Relaxed structures from a DFT study of Ca in place of Hf paired with a vacancy of O at the 180° domain wall on (010) in polar orthorhombic (Pca21) Hf0.5Zr0.5O2

They can include metastable forms and reference structures, such as a clean host or a free molecule. Learned potentials proposed many of the starting structures, and made any amorphous part.

The defect with the wall at one place (CaHf27O111Zr28), relaxed in r2SCAN+rVV10:
167
Lattice="5.0629 5.2509 0 -5.0629 5.2509 0 0.001 0.0001 35.2089" pbc="T T T"
O -1.258 1.367 0.241
O -3.805 6.497 0.246
O 1.258 6.497 0.246
O -1.257 6.619 0.242
Hf 0.035 2.798 1.164
Zr -2.498 5.069 1.17
Zr 2.565 5.069 1.171
Hf 0.035 8.049 1.165
O 1.913 3.264 2.119
O -0.608 4.554 2.147
O 1.913 8.516 2.119
O -0.608 9.805 2.147
O -0.598 1.932 2.896
O -3.141 5.891 2.921
O 1.922 5.891 2.921
O -0.598 7.183 2.896
Hf 0.048 0.171 3.863
Hf 0.048 5.421 3.863
Zr -2.484 7.699 3.856
Zr 2.579 7.699 3.856
O -1.216 3.862 4.82
O -3.763 4.006 4.817
O 1.3 4.006 4.817
O -1.216 9.113 4.82
O 1.304 1.382 5.244
O -1.212 6.486 5.241
O 3.851 6.486 5.241
O 1.304 6.633 5.244
Hf 0.042 2.797 6.184
Zr -2.49 5.078 6.191
Zr 2.574 5.078 6.191
Hf 0.042 8.048 6.183
O -3.154 3.274 7.141
O 1.908 3.274 7.141
O -0.609 4.557 7.165
O -0.609 9.808 7.165
O -0.622 1.937 7.913
O -3.161 5.893 7.942
O 1.901 5.893 7.942
O -0.622 7.188 7.914
Hf 0.017 0.181 8.883
Hf 0.016 5.433 8.882
Zr -2.516 7.7 8.877
Zr 2.546 7.699 8.877
O 1.237 3.883 9.815
O -1.279 4.001 9.816
O 3.784 4.001 9.816
O 1.237 9.133 9.815
O 1.265 1.377 10.265
O -1.25 6.506 10.269
O 3.813 6.506 10.268
O 1.265 6.628 10.265
Hf -0.032 2.809 11.184
Zr -2.562 5.077 11.191
Zr 2.502 5.077 11.191
Hf -0.032 8.059 11.187
O -1.912 3.274 12.142
O 3.149 3.273 12.142
O 0.609 4.561 12.173
O 0.606 9.815 12.17
O 0.591 1.936 12.915
O -1.932 5.9 12.943
O 3.134 5.903 12.941
O 0.589 7.188 12.917
Hf -0.064 0.183 13.883
Hf -0.066 5.426 13.887
Zr -2.6 7.709 13.875
Zr 2.469 7.711 13.878
O 1.191 3.86 14.848
O -1.322 4.017 14.85
O 3.737 4.019 14.842
O 1.194 9.124 14.841
O 1.188 1.243 15.268
O -1.325 1.397 15.261
O 1.19 6.494 15.258
O -1.328 6.649 15.262
Hf -0.065 2.801 16.224
Zr -2.599 5.091 16.218
Zr 2.462 5.088 16.212
Hf -0.073 8.069 16.19
O -1.922 3.292 17.18
O 3.149 3.294 17.193
O 0.584 4.561 17.193
O 0.584 9.815 17.197
O 3.144 5.902 17.934
O 0.6 7.18 17.902
O 0.6 1.932 17.963
O -1.936 5.927 17.951
Hf -0.065 0.173 18.927
Hf -0.066 5.477 18.89
Zr -2.587 7.727 18.922
Zr 2.428 7.7 18.877
O 1.185 3.932 19.816
O -1.322 4.026 19.838
O 1.208 9.142 19.802
O 3.74 4.03 19.908
O -1.353 1.408 20.242
O 1.175 6.497 20.309
O -1.334 6.66 20.273
O 1.164 1.331 20.407
Hf -0.147 2.906 21.044
Zr -2.605 5.086 21.31
Zr 2.479 5.082 21.3
Hf -0.05 8.07 21.275
O -4.354 4.529 22.135
O -1.803 3.325 22.253
O 0.666 4.34 22.307
O -1.861 8.567 22.293
O 3.113 6.011 22.917
O -1.949 5.963 23.019
O 0.576 7.145 22.981
Ca -0.037 0.062 24.012
Hf -0.008 5.383 23.992
Zr 2.508 7.684 24.009
Zr -2.374 7.754 24.13
O 1.244 3.842 24.891
O -1.265 4.014 24.942
O 3.775 3.923 25.09
O 1.306 8.985 25.083
O 1.248 6.407 25.328
O -3.738 6.602 25.3
O -1.321 1.43 25.411
O -1.199 6.581 25.403
Hf 0.001 2.772 26.312
Zr -2.56 5.072 26.328
Zr 2.537 5.086 26.367
Hf 0.026 8.013 26.386
O -1.817 3.315 27.342
O 0.697 4.523 27.323
O 0.678 9.798 27.347
O -1.817 8.535 27.372
O 0.68 1.897 28.029
O -1.834 5.906 28.059
O 3.227 5.91 28.081
O 0.72 7.132 28.052
Hf -0.004 0.159 29.049
Hf -0.005 5.395 29.03
Zr -2.54 7.69 29.037
Zr 2.547 7.706 29.037
O 1.248 3.843 30.003
O -1.262 4.012 30.017
O 3.8 4.012 30.018
O 1.253 9.094 30.003
O -1.267 1.385 30.422
O -3.821 6.47 30.42
O 1.245 6.469 30.418
O -1.267 6.626 30.412
Hf -0.01 2.79 31.374
Zr -2.544 5.07 31.379
Zr 2.517 5.072 31.375
Hf -0.012 8.035 31.365
O -1.88 3.264 32.329
O -1.884 8.51 32.326
O 0.639 4.547 32.355
O 0.639 9.796 32.352
O 0.645 1.923 33.099
O -1.878 5.886 33.126
O 3.185 5.886 33.124
O 0.643 7.175 33.097
Hf -0.002 0.169 34.067
Hf -0.002 5.422 34.069
Zr -2.532 7.693 34.062
Zr 2.53 7.692 34.062
O -1.228 3.874 35.002
O -3.774 3.99 35.004
O 1.288 3.99 35.004
O -1.228 9.126 35.002

The defect with the wall at one place (CaHf27O111Zr28), relaxed in r2SCAN+rVV10:
167
Lattice="5.0629 5.2509 0 -5.0629 5.2509 0 0.001 0.0001 35.2089" pbc="T T T"
O -1.204 1.378 0.214
O -3.752 6.507 0.218
O 1.312 6.506 0.218
O -1.204 6.628 0.215
Hf 0.093 2.81 1.134
Zr -2.44 5.078 1.141
Zr 2.624 5.077 1.141
Hf 0.093 8.059 1.137
O -3.087 3.273 2.091
O 1.974 3.274 2.091
O -0.547 4.562 2.122
O -0.544 9.816 2.119
O -0.529 1.937 2.865
O -3.072 5.904 2.89
O 1.994 5.901 2.893
O -0.527 7.189 2.866
Hf 0.125 0.184 3.833
Hf 0.127 5.427 3.836
Zr -2.408 7.711 3.828
Zr 2.661 7.71 3.825
O -1.13 3.861 4.797
O -3.676 4.019 4.791
O 1.383 4.018 4.799
O -1.133 9.125 4.79
O -1.127 1.245 5.218
O -1.129 6.496 5.207
O -3.677 6.649 5.21
O 1.389 6.65 5.212
Hf 0.134 8.07 6.14
Hf 0.127 2.802 6.174
Zr -2.401 5.089 6.162
Zr 2.661 5.092 6.168
O -3.086 3.295 7.142
O 1.984 3.293 7.129
O -0.522 4.563 7.141
O -0.522 9.817 7.146
O -0.538 1.934 7.913
O -3.083 5.904 7.883
O 1.999 5.928 7.901
O -0.538 7.181 7.851
Hf 0.128 5.479 8.84
Zr -2.367 7.701 8.826
Hf 0.126 0.174 8.877
Zr 2.648 7.729 8.871
O -1.124 3.934 9.764
O 1.383 4.027 9.787
O -1.147 9.143 9.752
O -3.679 4.031 9.857
O -3.649 6.661 10.191
O 1.394 6.661 10.223
O -1.114 6.498 10.258
O -1.103 1.332 10.357
Hf 0.208 2.908 10.993
Zr -2.418 5.083 11.25
Hf 0.111 8.071 11.225
Zr 2.665 5.087 11.26
O -0.649 9.781 12.086
O -3.141 3.317 12.241
O 1.863 3.327 12.203
O -0.606 4.342 12.256
O -3.051 6.012 12.867
O -0.515 7.146 12.93
O 2.01 5.965 12.967
Hf 0.07 5.385 13.941
Ca -4.963 5.314 13.962
Zr -2.445 7.687 13.959
Zr 2.436 7.756 14.08
O -1.182 3.843 14.841
O 1.327 4.017 14.892
O -3.713 3.925 15.04
O -1.244 8.986 15.033
O -1.263 1.352 15.249
O -1.187 6.408 15.276
O 1.261 6.584 15.351
O -3.68 6.684 15.36
Hf 0.061 2.774 16.261
Zr -2.475 5.088 16.317
Zr 2.623 5.074 16.278
Hf 0.036 8.014 16.337
O 1.878 3.317 17.292
O -0.636 4.524 17.272
O 1.879 8.537 17.322
O -0.617 9.798 17.298
O -0.618 1.897 17.978
O -3.166 5.912 18.03
O 1.895 5.908 18.007
O -0.66 7.133 18.001
Hf 0.066 0.161 18.999
Hf 0.068 5.396 18.98
Zr -2.485 7.708 18.986
Zr 2.603 7.692 18.986
O -1.185 3.844 19.952
O -3.737 4.014 19.968
O 1.325 4.013 19.967
O -1.19 9.094 19.953
O 1.329 1.386 20.371
O -1.183 6.47 20.366
O 3.883 6.471 20.37
O 1.329 6.627 20.36
Hf 0.073 2.791 21.324
Zr -2.454 5.073 21.325
Zr 2.607 5.071 21.329
Hf 0.075 8.036 21.315
O -3.116 3.26 22.276
O 1.943 3.264 22.279
O -0.577 4.547 22.304
O -0.576 9.796 22.302
O -0.582 1.924 23.048
O -0.581 7.176 23.047
O -3.123 5.886 23.073
O 1.94 5.886 23.075
Hf 0.065 0.169 24.017
Hf 0.064 5.422 24.019
Zr -2.467 7.692 24.012
Zr 2.594 7.693 24.012
O 1.291 3.874 24.951
O -1.225 3.99 24.954
O 3.837 3.99 24.954
O 1.29 9.126 24.951
O -1.196 1.246 25.404
O 1.32 1.367 25.4
O -1.196 6.498 25.404
O 1.319 6.619 25.4
Hf 0.027 2.798 26.323
Zr -2.503 5.069 26.329
Zr 2.56 5.069 26.329
Hf 0.027 8.049 26.323
O -1.851 3.264 27.277
O 0.67 4.554 27.305
O -1.851 8.516 27.277
O 0.67 9.805 27.305
O 0.66 1.931 28.054
O -1.859 5.891 28.08
O 3.204 5.891 28.08
O 0.66 7.183 28.055
Hf 0.015 0.171 29.022
Hf 0.015 5.421 29.022
Zr -2.516 7.699 29.015
Zr 2.547 7.699 29.015
O 1.279 3.862 29.978
O -1.238 4.005 29.976
O 3.825 4.005 29.976
O 1.279 9.113 29.978
O -1.241 1.382 30.402
O -3.788 6.486 30.399
O 1.275 6.486 30.4
O -1.241 6.633 30.402
Hf 0.021 2.797 31.343
Zr -2.511 5.078 31.35
Zr 2.552 5.078 31.35
Hf 0.021 8.048 31.342
O -1.846 3.273 32.299
O -4.391 4.557 32.323
O 0.672 4.557 32.323
O -1.846 8.524 32.299
O 0.684 1.937 33.072
O -1.839 5.893 33.1
O 3.224 5.893 33.101
O 0.684 7.188 33.072
Hf 0.046 0.181 34.041
Hf 0.046 5.433 34.041
Zr -2.484 7.7 34.036
Zr 2.579 7.7 34.036
O -1.174 3.883 34.974
O -3.721 4.001 34.975
O 1.341 4.001 34.975
O -1.175 9.133 34.974

The defect with the wall at one place (CaHf27O111Zr28), relaxed in r2SCAN+rVV10:
167
Lattice="5.0629 5.2509 0 -5.0629 5.2509 0 0.001 0.0001 35.2089" pbc="T T T"
O -1.275 1.373 0.23
O -3.823 6.502 0.234
O 1.24 6.502 0.234
O -1.275 6.623 0.23
Hf 0.017 2.803 1.152
Zr -2.516 5.074 1.158
Zr 2.547 5.074 1.158
Hf 0.017 8.054 1.152
O 1.896 3.27 2.107
O -0.626 4.56 2.134
O 1.896 8.521 2.107
O -0.626 9.811 2.134
O -0.616 1.937 2.884
O -3.159 5.897 2.909
O 1.904 5.897 2.909
O -0.616 7.188 2.884
Zr -2.502 7.705 3.845
Zr 2.56 7.705 3.844
Hf 0.029 0.176 3.851
Hf 0.03 5.428 3.85
O -1.235 3.868 4.807
O -3.78 4.011 4.805
O 1.282 4.011 4.804
O -1.234 9.118 4.808
O 1.286 1.387 5.232
O -1.23 6.491 5.229
O 3.833 6.492 5.229
O 1.285 6.638 5.232
Hf 0.024 2.804 6.169
Zr -2.507 5.083 6.178
Zr 2.556 5.084 6.179
Hf 0.024 8.053 6.173
O 1.892 3.279 7.126
O 1.893 8.529 7.127
O -0.628 4.563 7.154
O -0.626 9.814 7.153
O -0.637 1.944 7.899
O -3.181 5.899 7.931
O 1.886 5.897 7.931
O -0.639 7.193 7.902
Hf -0.002 0.191 8.869
Hf 0 5.436 8.873
Zr -2.538 7.703 8.863
Zr 2.533 7.707 8.865
O 1.219 3.881 9.8
O -1.293 4.004 9.808
O 3.764 4.005 9.799
O 1.221 9.144 9.795
O 1.247 1.384 10.261
O -1.269 6.513 10.256
O 3.796 6.512 10.254
O 1.247 6.64 10.25
Hf -0.047 2.813 11.188
Zr -2.58 5.085 11.18
Zr 2.483 5.082 11.175
Hf -0.054 8.08 11.154
O -1.937 3.275 12.123
O 3.133 3.278 12.135
O 0.572 4.581 12.137
O 0.571 9.835 12.142
O 0.577 1.949 12.946
O -1.959 5.914 12.934
O 3.12 5.889 12.918
O 0.576 7.199 12.887
Zr 2.428 7.697 13.84
Hf -0.065 0.177 13.892
Hf -0.067 5.482 13.855
Zr -2.586 7.725 13.885
O 1.188 3.94 14.772
O -1.321 4.02 14.794
O 1.211 9.149 14.759
O 3.743 4.024 14.864
O -1.348 1.404 15.211
O -1.329 6.656 15.241
O 1.179 6.502 15.275
O 1.169 1.336 15.372
Hf -0.144 2.909 16.002
Hf -0.047 8.071 16.236
Zr -2.601 5.086 16.27
Zr 2.483 5.081 16.26
O -4.354 4.532 17.094
O -1.8 3.324 17.212
O 0.666 4.343 17.265
O -1.86 8.566 17.25
O 3.105 6.007 17.882
O 0.572 7.149 17.946
O -1.949 5.961 17.98
Ca -0.037 0.062 18.972
Hf -0.005 5.384 18.952
Zr 2.509 7.685 18.971
Zr -2.372 7.754 19.09
O 1.246 3.842 19.851
O -1.263 4.015 19.903
O 1.308 8.986 20.044
O 3.776 3.923 20.051
O 1.25 6.407 20.289
O -3.737 6.602 20.26
O -1.319 1.431 20.371
O -1.198 6.582 20.363
Hf 0.004 2.772 21.271
Zr -2.559 5.072 21.289
Zr 2.539 5.086 21.328
Hf 0.028 8.012 21.347
O -1.811 3.317 22.305
O -4.379 4.543 22.311
O 0.703 4.519 22.286
O -1.811 8.537 22.337
O 0.684 1.894 22.987
O -1.831 5.907 23.017
O 3.231 5.912 23.039
O 0.724 7.13 23.012
Hf -0.005 0.157 24.009
Hf -0.006 5.393 23.99
Zr -2.541 7.691 23.997
Zr 2.547 7.708 23.997
O 1.246 3.837 24.971
O -1.263 4.016 24.985
O 3.798 4.017 24.986
O 1.252 9.087 24.971
O -1.267 1.391 25.379
O -3.821 6.462 25.378
O 1.244 6.46 25.375
O -1.268 6.633 25.368
Hf -0.008 2.785 26.34
Zr -2.542 5.073 26.344
Zr 2.519 5.075 26.34
Hf -0.01 8.03 26.33
O -1.851 3.28 27.316
O 0.671 4.526 27.343
O -1.854 8.526 27.313
O 0.67 9.775 27.34
O 0.665 1.901 28.042
O 0.663 7.153 28.04
O -1.856 5.905 28.066
O 3.207 5.905 28.065
Hf -0.018 0.157 29.031
Hf -0.018 5.41 29.033
Zr -2.55 7.7 29.025
Zr 2.511 7.699 29.025
O 1.236 3.847 29.999
O -1.281 4.009 29.995
O 3.782 4.009 29.995
O 1.236 9.098 29.999
O -1.286 1.381 30.409
O -3.833 6.475 30.408
O 1.23 6.476 30.409
O -1.285 6.632 30.409
Hf -0.029 2.79 31.357
Zr -2.56 5.073 31.364
Zr 2.503 5.073 31.365
Hf -0.029 8.042 31.358
O -1.898 3.267 32.316
O 0.619 4.552 32.34
O -1.898 8.518 32.316
O 0.619 9.803 32.341
O 0.626 1.929 33.086
O -1.897 5.89 33.114
O 3.166 5.89 33.114
O 0.626 7.18 33.086
Hf -0.02 0.175 34.056
Hf -0.02 5.426 34.056
Zr -2.55 7.697 34.05
Zr 2.513 7.697 34.05
O -1.246 3.879 34.99
O -3.792 3.995 34.992
O 1.271 3.995 34.992
O -1.246 9.13 34.99

The defect with the wall at one place (CaHf27O111Zr28), relaxed in r2SCAN+rVV10:
167
Lattice="5.0629 5.2509 0 -5.0629 5.2509 0 0.001 0.0001 35.2089" pbc="T T T"
O -1.274 1.376 0.228
O -3.822 6.506 0.233
O 1.24 6.506 0.233
O -1.274 6.627 0.228
Hf 0.018 2.807 1.152
Zr -2.515 5.079 1.158
Zr 2.548 5.078 1.158
Hf 0.018 8.058 1.151
O 1.893 3.276 2.108
O -0.627 4.563 2.136
O 1.893 8.527 2.108
O -0.628 9.814 2.136
O -0.617 1.941 2.882
O -3.16 5.903 2.907
O 1.904 5.903 2.907
O -0.617 7.192 2.881
Hf 0.032 5.432 3.85
Zr -2.499 7.712 3.844
Zr 2.563 7.711 3.844
Hf 0.032 0.181 3.85
O -1.232 3.869 4.813
O -3.778 4.022 4.811
O 1.285 4.022 4.811
O -1.231 9.12 4.814
O 1.288 1.401 5.227
O -1.228 6.491 5.225
O 3.835 6.491 5.226
O 1.288 6.652 5.227
Hf 0.023 2.806 6.174
Zr -2.509 5.093 6.182
Zr 2.554 5.094 6.183
Hf 0.023 8.056 6.176
O 1.865 3.302 7.152
O -0.656 4.552 7.176
O 1.865 8.553 7.152
O -0.653 9.804 7.177
O -0.655 1.935 7.886
O -3.2 5.928 7.91
O 1.866 5.925 7.91
O -0.658 7.182 7.884
Hf 0.015 0.19 8.872
Hf 0.014 5.435 8.873
Zr -2.518 7.718 8.867
Zr 2.55 7.725 8.869
O -1.246 3.877 9.84
O -3.792 4.037 9.829
O 1.271 4.027 9.833
O -1.244 9.129 9.835
O -1.241 6.503 10.249
O 1.273 6.655 10.243
O 1.275 1.403 10.257
O 3.823 6.502 10.255
Hf 0.015 2.813 11.212
Zr -2.518 5.1 11.214
Zr 2.545 5.087 11.194
Hf 0.017 8.071 11.184
O 1.891 8.539 12.126
O 1.893 3.288 12.153
O -0.641 4.579 12.175
O -0.64 9.83 12.194
O -0.634 1.956 12.947
O 1.841 5.924 12.924
O -0.652 7.224 12.917
O -3.187 5.915 12.987
Hf 0.001 0.168 13.917
Hf -0.022 5.487 13.88
Zr -2.536 7.722 13.911
Zr 2.479 7.676 13.867
O 1.198 3.934 14.771
O -1.314 4.009 14.795
O 1.228 9.117 14.76
O 3.759 3.993 14.861
O -1.287 6.509 15.272
O 3.768 6.504 15.261
O 1.23 6.613 15.305
O 1.232 1.443 15.376
Hf -0.142 2.902 16
Hf -0.041 8.069 16.238
Zr -2.588 5.068 16.278
Zr 2.492 5.059 16.269
O -4.402 4.575 17.049
O -1.836 3.276 17.195
O 0.622 4.351 17.248
O -1.892 8.532 17.232
O 3.027 5.954 17.937
O -1.966 5.926 18.003
O 0.531 7.178 17.98
Ca -0.036 0.058 18.971
Hf 0.001 5.383 18.959
Zr 2.503 7.674 18.986
Zr -2.364 7.739 19.091
O 1.255 3.839 19.843
O -1.255 4.004 19.9
O 1.312 8.988 20.044
O -1.279 9.162 20.048
O 1.252 6.41 20.307
O -3.733 6.601 20.261
O -1.31 1.423 20.375
O -1.195 6.569 20.373
Hf 0.011 2.769 21.271
Zr -2.553 5.067 21.29
Zr 2.547 5.079 21.327
Hf 0.032 8.009 21.349
O -1.81 3.311 22.302
O -4.378 4.541 22.311
O 0.705 4.518 22.283
O -1.812 8.531 22.334
O 0.685 1.892 22.988
O -1.832 5.902 23.021
O 3.23 5.907 23.04
O 0.721 7.13 23.018
Hf -0.003 0.156 24.01
Hf -0.003 5.39 23.991
Zr -2.539 7.687 23.999
Zr 2.548 7.705 23.998
O 1.248 3.836 24.97
O -1.261 4.013 24.984
O 3.801 4.014 24.985
O 1.255 9.087 24.971
O -1.265 1.389 25.378
O -3.819 6.461 25.378
O 1.247 6.459 25.376
O -1.265 6.63 25.369
Hf -0.006 2.784 26.339
Zr -2.54 5.072 26.344
Zr 2.521 5.074 26.34
Hf -0.007 8.029 26.329
O -1.849 3.279 27.315
O 0.671 4.526 27.342
O -1.853 8.525 27.312
O 0.671 9.775 27.339
O 0.666 1.902 28.041
O 0.664 7.154 28.04
O -1.855 5.905 28.066
O 3.208 5.905 28.065
Hf -0.017 0.158 29.03
Hf -0.016 5.411 29.032
Zr -2.549 7.701 29.025
Zr 2.512 7.699 29.025
O 1.238 3.848 29.998
O -1.28 4.01 29.994
O 3.783 4.01 29.994
O 1.237 9.099 29.998
O -1.284 1.382 30.408
O -3.831 6.476 30.407
O 1.232 6.477 30.408
O -1.284 6.633 30.409
Hf -0.028 2.792 31.356
Zr -2.559 5.075 31.364
Zr 2.505 5.074 31.364
Hf -0.028 8.044 31.357
O -1.897 3.269 32.315
O 0.62 4.554 32.339
O -1.897 8.52 32.315
O 0.62 9.805 32.339
O 0.627 1.932 33.085
O -1.897 5.893 33.113
O 3.166 5.893 33.113
O 0.627 7.183 33.085
Zr -2.549 7.7 34.05
Zr 2.514 7.7 34.05
Hf -0.019 0.178 34.055
Hf -0.019 5.429 34.055
O -1.245 3.883 34.99
O -3.791 3.999 34.991
O 1.272 3.999 34.991
O -1.245 9.134 34.99

The defect with the wall at one place (CaHf27O111Zr28), relaxed in r2SCAN+rVV10:
167
Lattice="5.0629 5.2509 0 -5.0629 5.2509 0 0.001 0.0001 35.2089" pbc="T T T"
O -1.22 1.373 0.226
O -3.768 6.502 0.229
O 1.295 6.502 0.229
O -1.22 6.624 0.226
Hf 0.077 2.804 1.147
Hf 0.077 8.055 1.146
Zr -2.457 5.073 1.152
Zr 2.606 5.073 1.152
O -3.105 3.27 2.103
O 1.958 3.27 2.103
O -0.563 4.558 2.132
O -0.563 9.809 2.132
O -0.544 1.934 2.877
O -3.087 5.899 2.901
O 1.976 5.899 2.901
O -0.544 7.185 2.876
Hf 0.111 0.173 3.844
Hf 0.111 5.425 3.844
Zr -2.42 7.707 3.837
Zr 2.642 7.707 3.837
O -1.147 3.862 4.808
O -3.693 4.017 4.805
O 1.369 4.017 4.806
O -1.147 9.112 4.809
O -1.143 1.234 5.219
O -1.144 6.484 5.219
O -3.69 6.645 5.221
O 1.373 6.645 5.222
Hf 0.113 2.8 6.167
Zr -2.419 5.086 6.175
Zr 2.645 5.086 6.176
Hf 0.113 8.05 6.17
O -3.104 3.293 7.146
O 1.957 3.294 7.147
O -0.562 4.543 7.175
O -0.559 9.797 7.172
O -0.555 1.92 7.876
O -3.097 5.92 7.902
O 1.969 5.917 7.905
O -0.553 7.171 7.877
Hf 0.125 0.18 8.865
Hf 0.127 5.424 8.868
Zr -2.407 7.716 8.86
Zr 2.662 7.715 8.857
O -1.127 3.855 9.836
O -3.673 4.027 9.829
O 1.387 4.025 9.837
O -1.129 9.119 9.828
O -1.123 1.241 10.247
O -1.124 6.492 10.236
O -3.672 6.654 10.24
O 1.394 6.655 10.24
Hf 0.131 2.802 11.209
Zr -2.397 5.09 11.197
Zr 2.665 5.094 11.203
Hf 0.138 8.07 11.176
O -3.085 3.296 12.177
O 1.988 3.293 12.164
O -0.521 4.562 12.178
O -0.52 9.818 12.181
O -0.536 1.934 12.946
O -3.083 5.904 12.918
O 1.996 5.931 12.933
O -0.54 7.181 12.885
Hf 0.125 0.173 13.911
Hf 0.127 5.481 13.874
Zr -2.369 7.699 13.861
Zr 2.648 7.728 13.906
O -1.126 3.939 14.801
O 1.382 4.025 14.81
O -1.148 9.141 14.782
O -3.678 4.026 14.887
O -3.648 6.649 15.232
O -1.112 6.499 15.3
O 1.394 6.66 15.259
O -1.105 1.338 15.381
Hf 0.213 2.907 16.022
Zr -2.416 5.077 16.281
Zr 2.669 5.085 16.29
Hf 0.109 8.076 16.259
O -0.621 9.811 17.097
O 1.902 3.306 17.199
O -3.135 3.314 17.269
O -0.592 4.327 17.292
O -3.009 6 17.928
O 1.985 5.937 18
O -0.507 7.169 17.983
Ca -4.932 5.298 18.993
Hf 0.028 5.399 18.983
Zr -2.463 7.702 18.997
Zr 2.425 7.72 19.098
O 1.226 3.869 19.86
O -1.29 4.002 19.884
O 3.755 3.906 20.007
O 1.277 9.007 20.093
O -1.259 1.385 20.229
O -1.212 6.473 20.346
O 1.243 6.533 20.382
O -3.696 6.667 20.419
Hf 0.006 2.779 21.283
Zr -2.543 5.078 21.325
Zr 2.552 5.064 21.278
Hf -0.055 8.013 21.363
O -1.84 3.285 22.279
O 0.679 4.54 22.268
O -1.873 8.531 22.323
O 0.64 9.799 22.315
O 0.64 1.926 23.036
O -1.854 5.902 23.047
O 3.212 5.914 23.001
O 0.657 7.161 23.051
Hf -0.02 0.167 24.007
Hf -0.004 5.396 23.995
Zr -2.555 7.692 24.02
Zr 2.527 7.702 23.991
O 1.244 3.846 24.976
O -1.268 4.008 24.973
O 3.791 4.014 24.978
O 1.251 9.095 24.973
O -1.279 1.388 25.372
O -3.823 6.466 25.389
O 1.246 6.46 25.378
O -1.269 6.628 25.383
Hf -0.012 2.782 26.338
Zr -2.538 5.071 26.342
Zr 2.522 5.076 26.345
Hf -0.004 8.031 26.329
O -1.847 3.279 27.311
O 0.672 4.525 27.339
O -1.848 8.527 27.309
O 0.673 9.776 27.338
O 0.672 1.907 28.043
O 0.676 7.155 28.038
O -1.848 5.901 28.07
O 3.22 5.904 28.067
Hf 0.002 0.16 29.031
Hf -0.001 5.412 29.032
Zr -2.531 7.699 29.023
Zr 2.531 7.698 29.026
O 1.261 3.85 29.995
O -1.256 4.007 29.992
O 3.807 4.008 29.992
O 1.261 9.1 29.995
O -1.26 1.381 30.409
O -3.807 6.475 30.407
O 1.256 6.476 30.405
O -1.26 6.633 30.408
Hf 0.002 2.79 31.355
Zr -2.53 5.074 31.363
Zr 2.533 5.074 31.363
Hf 0.001 8.042 31.356
O -1.862 3.269 32.313
O 0.655 4.551 32.337
O -1.862 8.52 32.313
O 0.656 9.802 32.337
O 0.67 1.931 33.083
O -1.853 5.889 33.111
O 3.209 5.889 33.111
O 0.67 7.181 33.082
Zr -2.501 7.696 34.048
Zr 2.563 7.696 34.048
Hf 0.029 0.176 34.053
Hf 0.029 5.427 34.053
O -1.191 3.878 34.985
O -3.738 3.996 34.987
O 1.325 3.996 34.987
O -1.191 9.129 34.985
